Relaxed point defects in ZnNi3 (Pm-3m)

Each is one defect in a periodic cell, named by the atoms that it adds and removes. Nearby atoms may have rearranged, and its site needn't be the most stable one. Unless it was free, the lattice is the bulk crystal's, which may come from another functional.

One Zn vacancy (Ni48Zn15, net moment 24.4 μB), relaxed in r2SCAN:
63
Lattice="-7.0647 -7.0647 0 0 7.0647 7.0647 -7.0647 0 -7.0647" pbc="T T T"
Ni -7.065 -1.733 -5.332
Ni -5.332 0 -5.332
Zn -10.597 -3.532 -3.532
Zn -7.065 -3.532 -3.532
Ni -8.827 -1.762 -3.537
Ni -5.303 -1.762 -3.537
Zn -7.065 0 -3.538
Zn -3.532 0 -3.532
Ni -8.827 1.762 -3.537
Ni -5.303 1.762 -3.537
Ni -8.827 -3.537 -1.762
Ni -5.303 -3.537 -1.762
Ni -10.602 -1.762 -1.762
Ni -7.065 -1.765 -1.765
Ni -3.528 -1.762 -1.762
Ni -8.83 0 -1.765
Ni -5.3 0 -1.765
Ni -10.602 1.762 -1.762
Ni -7.065 1.765 -1.765
Ni -3.528 1.762 -1.762
Ni -8.827 3.537 -1.762
Ni -5.303 3.537 -1.762
Ni -7.065 -5.332 -1.733
Ni -1.733 0 -1.733
Ni -5.332 -5.332 0
Zn -7.065 -3.538 0
Zn -3.532 -3.532 0
Ni -8.83 -1.765 0
Ni -5.3 -1.765 0
Ni -1.733 -1.733 0
Zn -10.602 0 0
Zn -7.065 0 0
Zn -3.527 0 0
Ni -1.733 1.733 0
Ni -8.83 1.765 0
Ni -5.3 1.765 0
Zn -7.065 3.538 0
Zn -3.532 3.532 0
Ni -5.332 5.332 0
Ni -1.733 0 1.733
Ni 0 1.733 1.733
Ni -8.827 -3.537 1.762
Ni -5.303 -3.537 1.762
Ni -10.602 -1.762 1.762
Ni -7.065 -1.765 1.765
Ni -3.528 -1.762 1.762
Ni -8.83 0 1.765
Ni -5.3 0 1.765
Ni -10.602 1.762 1.762
Ni -7.065 1.765 1.765
Ni -3.528 1.762 1.762
Ni -8.827 3.537 1.762
Ni -5.303 3.537 1.762
Ni -8.827 -1.762 3.537
Ni -5.303 -1.762 3.537
Zn -7.065 0 3.538
Zn -3.532 0 3.532
Ni -8.827 1.762 3.537
Ni -5.303 1.762 3.537
Zn -3.532 3.532 3.532
Zn 0 3.532 3.532
Ni -5.332 0 5.332
Ni 0 5.332 5.332
